Relaxed structures from a DFT study of SiMe3(OEt) adsorbed on amorphous Al2O3 with 7.2 OH per nm²

They can include metastable forms and reference structures, such as a clean host or a free molecule. Learned potentials proposed many of the starting structures, and made any amorphous part.

A slab (Al36C5H28O62Si), relaxed in r2SCAN+rVV10 with the first 52 atoms held:
132
Lattice="10.3634 0 0 -0.0736 10.699 0 0 0 36" pbc="T T F"
H 0.559 4.656 5
H 9.607 0.713 5.199
H 5.632 10.403 5.731
O 0.467 5.129 5.829
O 9.748 10.666 5.761
H 9.216 6.821 6.071
O 5.081 10.394 6.52
H 5.85 3.325 6.611
H 1.074 0.032 6.696
O 8.667 6.339 6.703
O 9.895 2.857 6.856
O 7.309 9.059 6.923
O 7.394 1.112 7.008
O 5.21 2.731 7.013
O 2.407 3.369 7.13
Al 9.449 4.684 7.081
Al 1.776 5.05 7.104
O 2.843 6.349 7.106
Al 8.641 10.293 7.097
O 1.708 0.529 7.281
Al 1.059 2.227 7.485
Al 5.694 1.061 7.626
O 7.882 4.029 7.639
O 9.609 8.793 7.656
Al 8.473 2.212 7.85
Al 5.698 9.097 7.78
Al 8.071 7.673 7.858
O 3.776 9.044 8.201
Al 3.864 3.176 8.336
O 0.419 4.942 8.326
O 9.387 0.712 8.424
Al 3.141 7.388 8.432
O 4.031 1.361 8.509
O 6.329 7.542 8.528
Al 2.936 10.63 8.5
O 5.972 10.427 8.972
Al 6.879 4.149 9.114
O 0.801 2.328 9.245
O 5.134 4.168 9.174
Al 10.305 8.272 9.16
O 1.593 7.613 9.329
O 9.011 7.104 9.36
O 7.605 2.534 9.503
O 2.728 4.054 9.619
Al 0.226 0.58 9.739
O 4.096 6.629 9.674
Al 0.954 4.024 9.782
O 1.936 10.629 9.955
O 7.274 5.504 10.122
Al 5.875 6.843 10.183
O 9.971 9.604 10.252
Al 4.009 4.947 10.604
Al 5.898 10.122 10.646
Al 8.886 5.939 10.718
O 10.044 4.54 10.95
Al 8.033 1.82 11.084
Al 1.991 7.264 11.078
O 9.755 1.327 11.21
O 6.369 8.443 11.206
O 4.393 10.535 11.503
O 6.888 0.572 11.579
O 2.476 5.645 11.568
O 5.235 5.972 11.615
O 0.269 7.424 11.652
Al 2.557 10.394 11.684
O 4.532 3.557 11.755
Al 10.095 9.125 11.898
O 2.745 8.529 12.055
O 7.695 3.129 12.201
O 2.314 1.431 12.329
O 8.599 5.939 12.527
O 0.889 10.223 12.528
Al 0.408 1.202 12.706
Al 3.506 2.592 12.829
Al 6.042 3.339 12.756
Al 9.582 4.359 12.81
Al 7.058 8.459 12.892
Al 5.347 0.229 13.043
O 8.805 8.639 12.953
Al 2.253 5.345 13.308
Al 5.146 6.127 13.314
O 0.271 2.907 13.364
Al 9.941 7.009 13.415
O 5.09 1.914 13.498
O 0.531 5.482 13.529
H 1.203 3.257 13.654
O 2.632 3.734 13.806
O 6.61 9.97 13.783
O 9.41 0.898 13.912
O 6.037 4.693 13.896
O 3.498 6.549 13.877
O 6.464 7.142 13.884
Al 2.852 8.318 13.919
O 3.884 9.979 13.913
O 0.992 8.02 14.137
O 8.664 4.136 14.403
Al 7.587 5.609 14.42
Al 8.042 10.639 14.615
Al 9.177 2.488 14.85
O 8.904 6.827 14.925
H 3.899 10.048 14.883
H 0.836 8.314 15.043
O 7.606 1.552 15.322
H 8.642 7.692 15.305
H 5.273 3.467 15.74
O 3.002 8.58 15.691
O 8.5 9.455 15.81
H 6.887 1.818 15.893
H 5.134 5.943 16.039
O 10.065 2.393 16.329
H 10.154 5.04 16.291
O 7.113 5.439 16.345
H 2.99 7.811 16.26
H 0.522 2.87 16.442
H 9.12 9.762 16.477
C 5.214 3.897 16.737
C 5.706 5.325 16.733
H 4.165 3.884 17.041
H 0.035 6.582 17.106
C 9.989 5.578 17.222
H 5.777 3.29 17.447
Si 8.192 5.641 17.689
H 5.599 5.777 17.722
H 7.758 8.071 17.678
H 0.164 5.067 18.027
H 8.122 3.286 18.423
C 7.762 7.289 18.441
C 7.851 4.245 18.874
H 6.793 7.302 18.944
H 6.824 4.195 19.239
H 8.517 7.552 19.187
H 8.498 4.382 19.745

A slab (Al36C5H28O62Si), relaxed in r2SCAN+rVV10 with the first 52 atoms held:
132
Lattice="10.3634 0 0 -0.0736 10.699 0 0 0 36" pbc="T T F"
H 0.559 4.656 5
H 9.607 0.713 5.199
H 5.632 10.403 5.731
O 0.467 5.129 5.829
O 9.748 10.666 5.761
H 9.216 6.821 6.071
O 5.081 10.394 6.52
H 5.85 3.325 6.611
H 1.074 0.032 6.696
O 8.667 6.339 6.703
O 9.895 2.857 6.856
O 7.309 9.059 6.923
O 7.394 1.112 7.008
O 5.21 2.731 7.013
O 2.407 3.369 7.13
Al 9.449 4.684 7.081
Al 1.776 5.05 7.104
O 2.843 6.349 7.106
Al 8.641 10.293 7.097
O 1.708 0.529 7.281
Al 1.059 2.227 7.485
Al 5.694 1.061 7.626
O 7.882 4.029 7.639
O 9.609 8.793 7.656
Al 8.473 2.212 7.85
Al 5.698 9.097 7.78
Al 8.071 7.673 7.858
O 3.776 9.044 8.201
Al 3.864 3.176 8.336
O 0.419 4.942 8.326
O 9.387 0.712 8.424
Al 3.141 7.388 8.432
O 4.031 1.361 8.509
O 6.329 7.542 8.528
Al 2.936 10.63 8.5
O 5.972 10.427 8.972
Al 6.879 4.149 9.114
O 0.801 2.328 9.245
O 5.134 4.168 9.174
Al 10.305 8.272 9.16
O 1.593 7.613 9.329
O 9.011 7.104 9.36
O 7.605 2.534 9.503
O 2.728 4.054 9.619
Al 0.226 0.58 9.739
O 4.096 6.629 9.674
Al 0.954 4.024 9.782
O 1.936 10.629 9.955
O 7.274 5.504 10.122
Al 5.875 6.843 10.183
O 9.971 9.604 10.252
Al 4.009 4.947 10.604
Al 5.898 10.128 10.646
Al 8.888 5.939 10.716
O 10.038 4.536 10.949
Al 8.033 1.827 11.089
Al 1.99 7.262 11.077
O 9.753 1.329 11.206
O 6.371 8.448 11.198
O 4.393 10.536 11.505
O 6.884 0.582 11.58
O 2.471 5.641 11.563
O 5.236 5.968 11.611
O 0.266 7.42 11.65
Al 2.558 10.393 11.684
O 4.534 3.562 11.769
Al 10.099 9.121 11.897
O 2.745 8.526 12.054
O 7.704 3.134 12.222
O 2.309 1.433 12.326
O 8.593 5.94 12.525
O 0.892 10.221 12.526
Al 0.407 1.2 12.699
Al 3.503 2.591 12.832
Al 6.042 3.338 12.784
Al 9.55 4.359 12.816
Al 7.063 8.462 12.879
Al 5.348 0.229 13.045
O 8.809 8.645 12.959
Al 2.242 5.338 13.301
Al 5.14 6.118 13.308
O 0.245 2.908 13.363
Al 9.936 7.004 13.417
O 5.085 1.91 13.505
O 0.522 5.477 13.527
H 1.181 3.26 13.653
O 2.61 3.725 13.803
O 6.613 9.968 13.78
O 9.41 0.883 13.895
O 6.022 4.694 13.924
O 3.489 6.543 13.863
O 6.465 7.141 13.855
Al 2.851 8.313 13.919
O 3.88 9.98 13.911
O 0.988 8.021 14.14
O 8.641 4.141 14.445
Al 7.568 5.627 14.447
Al 8.057 10.617 14.613
Al 9.195 2.48 14.831
O 8.915 6.814 14.926
H 3.878 10.077 14.878
H 0.777 8.408 14.997
O 7.638 1.531 15.337
H 8.662 7.663 15.344
O 3.042 8.569 15.685
H 5.319 6.745 15.769
O 8.505 9.432 15.813
H 6.96 1.78 15.963
H 4.649 4.289 16.04
O 10.15 2.372 16.271
H 0.604 2.863 16.347
H 2.808 7.852 16.273
O 6.964 5.656 16.363
H 10.029 5.099 16.493
H 9.035 9.752 16.546
C 5.598 6.134 16.622
C 4.618 5.011 16.857
H 3.609 5.428 16.893
C 9.695 5.501 17.448
H 9.929 6.567 17.473
H 5.645 6.812 17.473
H 8.303 2.766 17.608
Si 7.893 5.194 17.74
H 4.801 4.499 17.804
H 6.564 3.082 17.897
C 7.582 3.399 18.13
H 10.245 5.001 18.252
H 7.387 7.321 18.94
H 7.731 3.238 19.202
C 7.332 6.254 19.17
H 6.324 6.029 19.524
H 8.016 6.066 20.003

A slab (Al36C5H28O62Si), relaxed in r2SCAN+rVV10 with the first 52 atoms held:
132
Lattice="10.3634 0 0 -0.0736 10.699 0 0 0 36" pbc="T T F"
H 0.559 4.656 5
H 9.607 0.713 5.199
H 5.632 10.403 5.731
O 0.467 5.129 5.829
O 9.748 10.666 5.761
H 9.216 6.821 6.071
O 5.081 10.394 6.52
H 5.85 3.325 6.611
H 1.074 0.032 6.696
O 8.667 6.339 6.703
O 9.895 2.857 6.856
O 7.309 9.059 6.923
O 7.394 1.112 7.008
O 5.21 2.731 7.013
O 2.407 3.369 7.13
Al 9.449 4.684 7.081
Al 1.776 5.05 7.104
O 2.843 6.349 7.106
Al 8.641 10.293 7.097
O 1.708 0.529 7.281
Al 1.059 2.227 7.485
Al 5.694 1.061 7.626
O 7.882 4.029 7.639
O 9.609 8.793 7.656
Al 8.473 2.212 7.85
Al 5.698 9.097 7.78
Al 8.071 7.673 7.858
O 3.776 9.044 8.201
Al 3.864 3.176 8.336
O 0.419 4.942 8.326
O 9.387 0.712 8.424
Al 3.141 7.388 8.432
O 4.031 1.361 8.509
O 6.329 7.542 8.528
Al 2.936 10.63 8.5
O 5.972 10.427 8.972
Al 6.879 4.149 9.114
O 0.801 2.328 9.245
O 5.134 4.168 9.174
Al 10.305 8.272 9.16
O 1.593 7.613 9.329
O 9.011 7.104 9.36
O 7.605 2.534 9.503
O 2.728 4.054 9.619
Al 0.226 0.58 9.739
O 4.096 6.629 9.674
Al 0.954 4.024 9.782
O 1.936 10.629 9.955
O 7.274 5.504 10.122
Al 5.875 6.843 10.183
O 9.971 9.604 10.252
Al 4.009 4.947 10.604
Al 5.9 10.12 10.644
Al 8.889 5.942 10.717
O 10.039 4.536 10.947
Al 8.03 1.824 11.087
Al 1.985 7.259 11.074
O 9.752 1.329 11.205
O 6.369 8.444 11.206
O 4.396 10.539 11.491
O 6.883 0.576 11.582
O 2.476 5.644 11.57
O 5.234 5.974 11.622
O 0.256 7.41 11.635
Al 2.563 10.396 11.68
O 4.533 3.563 11.765
Al 10.101 9.116 11.897
O 2.737 8.529 12.042
O 7.695 3.133 12.21
O 2.314 1.434 12.327
O 8.589 5.933 12.524
O 0.894 10.221 12.523
Al 0.411 1.198 12.695
Al 3.506 2.595 12.834
Al 6.041 3.346 12.775
Al 9.563 4.355 12.805
Al 7.057 8.458 12.893
O 8.804 8.636 12.95
Al 5.36 0.235 13.03
O 0.261 2.905 13.35
Al 2.245 5.35 13.31
Al 5.136 6.132 13.324
Al 9.923 6.999 13.408
O 5.093 1.914 13.502
O 0.522 5.478 13.523
H 1.192 3.259 13.643
O 2.622 3.736 13.806
O 6.618 9.973 13.785
O 9.412 0.883 13.893
O 6.024 4.695 13.927
O 3.483 6.568 13.882
O 6.462 7.142 13.885
Al 2.822 8.336 13.904
O 3.891 9.983 13.884
O 0.96 8.021 14.108
O 8.658 4.125 14.417
Al 7.58 5.606 14.448
Al 8.058 10.623 14.62
Al 9.213 2.477 14.828
H 3.858 10.092 14.85
O 8.902 6.814 14.921
H 0.757 8.447 14.949
H 8.648 7.668 15.331
O 7.662 1.535 15.366
O 2.907 8.693 15.66
O 8.516 9.428 15.807
H 6.924 1.811 15.908
H 5.117 7.288 16.032
H 5.237 4.762 16.082
O 10.192 2.369 16.25
H 10.273 5.084 16.241
H 0.668 2.825 16.297
H 2.728 7.985 16.277
O 7.146 5.465 16.392
H 9.065 9.74 16.53
C 5.747 5.373 16.825
C 5.114 6.733 16.967
C 10.038 5.527 17.206
H 10.298 6.585 17.168
H 4.075 6.593 17.276
Si 8.268 5.282 17.701
H 5.614 7.337 17.722
H 8.523 2.835 17.767
H 5.726 4.835 17.775
H 0.284 5.042 17.977
C 8.034 3.574 18.405
H 7.862 7.579 18.543
H 6.996 3.287 18.578
C 7.837 6.576 18.975
H 8.541 3.536 19.375
H 6.865 6.429 19.449
H 8.594 6.538 19.763

A slab (Al36C5H28O62Si), relaxed in r2SCAN+rVV10 with the first 52 atoms held:
132
Lattice="10.3634 0 0 -0.0736 10.699 0 0 0 36" pbc="T T F"
H 0.559 4.656 5
H 9.607 0.713 5.199
H 5.632 10.403 5.731
O 0.467 5.129 5.829
O 9.748 10.666 5.761
H 9.216 6.821 6.071
O 5.081 10.394 6.52
H 5.85 3.325 6.611
H 1.074 0.032 6.696
O 8.667 6.339 6.703
O 9.895 2.857 6.856
O 7.309 9.059 6.923
O 7.394 1.112 7.008
O 5.21 2.731 7.013
O 2.407 3.369 7.13
Al 9.449 4.684 7.081
Al 1.776 5.05 7.104
O 2.843 6.349 7.106
Al 8.641 10.293 7.097
O 1.708 0.529 7.281
Al 1.059 2.227 7.485
Al 5.694 1.061 7.626
O 7.882 4.029 7.639
O 9.609 8.793 7.656
Al 8.473 2.212 7.85
Al 5.698 9.097 7.78
Al 8.071 7.673 7.858
O 3.776 9.044 8.201
Al 3.864 3.176 8.336
O 0.419 4.942 8.326
O 9.387 0.712 8.424
Al 3.141 7.388 8.432
O 4.031 1.361 8.509
O 6.329 7.542 8.528
Al 2.936 10.63 8.5
O 5.972 10.427 8.972
Al 6.879 4.149 9.114
O 0.801 2.328 9.245
O 5.134 4.168 9.174
Al 10.305 8.272 9.16
O 1.593 7.613 9.329
O 9.011 7.104 9.36
O 7.605 2.534 9.503
O 2.728 4.054 9.619
Al 0.226 0.58 9.739
O 4.096 6.629 9.674
Al 0.954 4.024 9.782
O 1.936 10.629 9.955
O 7.274 5.504 10.122
Al 5.875 6.843 10.183
O 9.971 9.604 10.252
Al 4.009 4.947 10.604
Al 5.885 10.12 10.642
Al 8.893 5.936 10.701
O 10.053 4.549 10.949
Al 8.016 1.815 11.087
Al 1.986 7.265 11.082
O 9.742 1.322 11.216
O 6.373 8.45 11.197
O 4.388 10.53 11.503
O 6.884 0.554 11.577
O 2.477 5.647 11.569
O 5.232 5.973 11.619
O 0.263 7.414 11.655
Al 2.551 10.395 11.689
O 4.518 3.561 11.756
Al 10.097 9.119 11.897
O 2.727 8.533 12.065
O 7.637 3.124 12.175
O 2.316 1.42 12.334
O 8.61 5.924 12.512
O 0.875 10.226 12.536
Al 0.396 1.206 12.722
Al 3.498 2.59 12.826
Al 6.014 3.334 12.768
Al 9.67 4.354 12.806
Al 7.066 8.511 12.879
Al 5.354 0.235 13.04
O 8.816 8.61 12.96
O 0.319 2.924 13.304
Al 2.268 5.35 13.312
Al 5.124 6.148 13.321
O 5.077 1.912 13.494
O 0.548 5.51 13.536
Al 9.952 7.032 13.457
H 1.238 3.247 13.648
O 2.659 3.747 13.809
O 6.484 7.149 13.812
O 6.631 10 13.792
O 6.042 4.718 13.898
O 3.487 6.57 13.88
Al 2.839 8.333 13.937
O 3.905 9.961 13.912
O 9.415 0.938 13.957
Al 7.636 5.627 14.093
O 0.966 8.048 14.168
O 8.647 4.131 14.337
Al 8.043 10.674 14.68
Al 9.123 2.51 14.905
O 8.851 6.73 14.944
H 3.908 10.067 14.878
H 0.758 8.475 15.009
H 8.575 7.58 15.346
O 7.612 1.55 15.417
H 3.259 1.391 15.473
O 2.995 8.593 15.7
O 8.543 9.399 15.76
H 4.789 3.769 15.872
H 6.896 1.81 16.041
O 10.145 2.592 16.287
H 2.879 7.833 16.27
H 5.656 9.975 16.368
C 3.005 1.195 16.518
H 0.171 3.441 16.493
H 7.186 4.332 16.505
H 2.47 0.242 16.559
H 8.822 9.637 16.645
H 2.304 1.974 16.823
C 5.178 3.659 16.888
H 6.038 5.631 16.908
O 5.62 2.306 17.071
C 6.334 4.603 17.133
C 5.416 10.24 17.401
Si 4.536 1.128 17.573
H 4.361 3.876 17.587
H 4.834 9.408 17.803
H 6.355 10.301 17.957
H 6.665 4.559 18.172
C 4.104 1.428 19.362
H 3.636 2.404 19.509
H 3.394 0.675 19.712
H 4.989 1.377 19.999
